Relaxed structures from a DFT study of CF adsorbed on Si(100)-(2×1), with one H on each dimer atom

They can include metastable forms and reference structures, such as a clean host or a free molecule. Learned potentials proposed many of the starting structures, and made any amorphous part.

A slab (CFH24Si56, net moment 1 μB), relaxed in r2SCAN+rVV10 with the first 32 atoms held:
82
Lattice="10.8715 0 0 0 10.8715 0 0 0 27" pbc="T T F"
H 0.806 0.806 5.006
H 6.239 0.804 5
H 1.912 1.912 5.006
H 7.35 1.914 5
H 3.524 3.524 5.006
H 8.957 3.522 5
H 4.63 4.63 5.006
H 10.068 4.632 5
H 0.804 6.239 5
H 6.242 6.242 5.006
H 7.348 7.348 5.006
H 1.914 7.35 5
H 3.522 8.957 5
H 8.959 8.959 5.006
H 4.632 10.068 5
H 10.066 10.066 5.006
Si 0 0 5.928
Si 5.436 0 5.928
Si 2.718 2.718 5.928
Si 8.154 2.718 5.928
Si 0 5.436 5.928
Si 5.436 5.436 5.928
Si 2.718 8.154 5.928
Si 8.154 8.154 5.928
Si 4.077 1.359 7.287
Si 9.513 1.359 7.287
Si 1.359 4.077 7.287
Si 6.795 4.077 7.287
Si 4.077 6.795 7.287
Si 9.513 6.795 7.287
Si 1.359 9.513 7.287
Si 6.795 9.513 7.287
Si 8.143 0.019 8.644
Si 5.447 2.699 8.645
Si 10.847 2.743 8.644
Si 2.699 5.447 8.645
Si 8.176 5.414 8.641
Si 0.019 8.143 8.645
Si 5.414 8.176 8.641
Si 2.743 10.847 8.644
Si 1.359 1.359 9.914
Si 4.059 4.059 9.949
Si 6.795 6.795 9.917
Si 9.53 9.53 9.948
Si 6.796 1.36 10.057
Si 9.51 4.081 10.081
Si 1.36 6.796 10.057
Si 4.081 9.51 10.081
Si 5.433 5.433 11.233
Si 8.156 8.156 11.233
Si 0.03 0.03 11.276
Si 2.688 2.688 11.278
Si 5.459 -0.001 11.461
Si 8.133 2.72 11.463
Si -0.001 5.459 11.461
Si 2.72 8.133 11.463
Si 9.558 1.306 12.724
Si 4.034 1.41 12.724
Si 1.411 4.034 12.724
Si 6.713 4.152 12.724
Si 4.152 6.713 12.724
Si 9.437 6.876 12.724
Si 6.876 9.437 12.723
Si 1.305 9.558 12.725
Si 4.927 3.221 13.946
Si 3.222 4.926 13.947
Si 7.647 5.943 13.939
Si 5.943 7.647 13.939
Si 10.367 8.663 13.947
Si 8.662 10.368 13.947
Si 2.548 0.17 14.069
Si 0.17 2.548 14.069
C 1.37 1.37 14.886
H 10.311 3.278 15.146
H 3.278 10.312 15.146
H 5.305 2.85 15.342
H 2.852 5.304 15.343
H 8.023 5.567 15.334
H 5.567 8.023 15.334
H 10.738 8.285 15.342
H 8.284 10.74 15.342
F 1.429 1.43 16.245

A slab (CFH24Si56, net moment 1 μB), relaxed in r2SCAN+rVV10 with the first 32 atoms held:
82
Lattice="10.8715 0 0 0 10.8715 0 0 0 27" pbc="T T F"
H 0.806 0.806 5.006
H 6.239 0.804 5
H 1.912 1.912 5.006
H 7.35 1.914 5
H 3.524 3.524 5.006
H 8.957 3.522 5
H 4.63 4.63 5.006
H 10.068 4.632 5
H 0.804 6.239 5
H 6.242 6.242 5.006
H 7.348 7.348 5.006
H 1.914 7.35 5
H 3.522 8.957 5
H 8.959 8.959 5.006
H 4.632 10.068 5
H 10.066 10.066 5.006
Si 0 0 5.928
Si 5.436 0 5.928
Si 2.718 2.718 5.928
Si 8.154 2.718 5.928
Si 0 5.436 5.928
Si 5.436 5.436 5.928
Si 2.718 8.154 5.928
Si 8.154 8.154 5.928
Si 4.077 1.359 7.287
Si 9.513 1.359 7.287
Si 1.359 4.077 7.287
Si 6.795 4.077 7.287
Si 4.077 6.795 7.287
Si 9.513 6.795 7.287
Si 1.359 9.513 7.287
Si 6.795 9.513 7.287
Si 8.131 0.024 8.643
Si 5.458 2.695 8.643
Si 10.849 2.741 8.644
Si 8.177 5.413 8.644
Si 2.694 5.459 8.644
Si 0.024 8.13 8.643
Si 5.413 8.177 8.644
Si 2.742 10.848 8.644
Si 1.36 1.36 9.918
Si 4.077 4.077 9.917
Si 6.795 6.795 9.918
Si 9.513 9.512 9.917
Si 6.793 1.359 10.082
Si 9.514 4.078 10.085
Si 1.359 6.796 10.085
Si 4.077 9.512 10.086
Si 2.721 2.716 11.234
Si 5.436 5.436 11.233
Si 8.155 8.153 11.233
Si 0.003 10.868 11.232
Si 5.438 0 11.486
Si 8.148 2.721 11.48
Si 0.001 5.438 11.486
Si 2.719 8.153 11.488
Si 9.577 1.276 12.713
Si 4.005 1.437 12.728
Si 1.441 4.005 12.724
Si 6.717 4.154 12.727
Si 4.154 6.715 12.726
Si 9.438 6.872 12.728
Si 6.871 9.433 12.725
Si 1.284 9.591 12.729
Si 2.213 0.513 13.942
Si 0.485 2.212 13.93
Si 4.929 3.227 13.949
Si 7.649 5.942 13.946
Si 5.943 7.644 13.945
Si 10.366 8.662 13.948
Si 8.66 10.361 13.944
Si 3.226 4.93 13.953
H 2.575 0.148 15.344
H 5.312 2.847 15.341
H 2.852 5.319 15.343
H 8.026 5.563 15.34
H 5.566 8.023 15.338
H 10.741 8.285 15.343
H 8.279 10.744 15.337
C 10.799 2.675 15.626
H 9.835 2.498 16.096
F 0.795 3.282 16.465

A slab (CFH24Si56, net moment 1 μB), relaxed in r2SCAN+rVV10 with the first 32 atoms held:
82
Lattice="10.8715 0 0 0 10.8715 0 0 0 27" pbc="T T F"
H 0.806 0.806 5.006
H 6.239 0.804 5
H 1.912 1.912 5.006
H 7.35 1.914 5
H 3.524 3.524 5.006
H 8.957 3.522 5
H 4.63 4.63 5.006
H 10.068 4.632 5
H 0.804 6.239 5
H 6.242 6.242 5.006
H 7.348 7.348 5.006
H 1.914 7.35 5
H 3.522 8.957 5
H 8.959 8.959 5.006
H 4.632 10.068 5
H 10.066 10.066 5.006
Si 0 0 5.928
Si 5.436 0 5.928
Si 2.718 2.718 5.928
Si 8.154 2.718 5.928
Si 0 5.436 5.928
Si 5.436 5.436 5.928
Si 2.718 8.154 5.928
Si 8.154 8.154 5.928
Si 4.077 1.359 7.287
Si 9.513 1.359 7.287
Si 1.359 4.077 7.287
Si 6.795 4.077 7.287
Si 4.077 6.795 7.287
Si 9.513 6.795 7.287
Si 1.359 9.513 7.287
Si 6.795 9.513 7.287
Si 8.13 0.024 8.643
Si 5.459 2.695 8.644
Si 10.849 2.741 8.643
Si 8.177 5.413 8.644
Si 2.696 5.458 8.644
Si 0.024 8.13 8.644
Si 5.413 8.177 8.643
Si 2.741 10.848 8.644
Si 1.359 1.36 9.918
Si 4.077 4.077 9.92
Si 6.794 6.795 9.918
Si 9.512 9.513 9.916
Si 6.795 1.359 10.085
Si 9.514 4.077 10.083
Si 1.361 6.793 10.084
Si 4.077 9.511 10.083
Si 10.87 0 11.232
Si 2.717 2.719 11.235
Si 5.436 5.437 11.235
Si 8.154 8.155 11.232
Si 5.433 0 11.484
Si 8.154 2.721 11.484
Si 0.004 5.434 11.485
Si 2.72 8.15 11.485
Si 9.591 1.288 12.724
Si 3.998 1.434 12.726
Si 1.438 4.001 12.732
Si 6.72 4.155 12.726
Si 4.153 6.716 12.732
Si 9.437 6.869 12.72
Si 6.866 9.435 12.723
Si 1.286 9.588 12.72
Si 2.21 0.504 13.946
Si 0.509 2.209 13.947
Si 4.93 3.224 13.943
Si 7.65 5.944 13.946
Si 5.945 7.645 13.947
Si 10.345 8.681 13.943
Si 8.646 10.379 13.941
Si 3.228 4.926 13.954
H 2.587 0.123 15.339
H 0.128 2.584 15.342
H 5.311 2.843 15.336
H 8.031 5.567 15.339
H 5.57 8.026 15.342
H 8.278 10.748 15.341
H 2.861 5.294 15.351
C 10.776 8.249 15.684
F 0.845 7.3 15.9
H 10.382 8.65 16.613
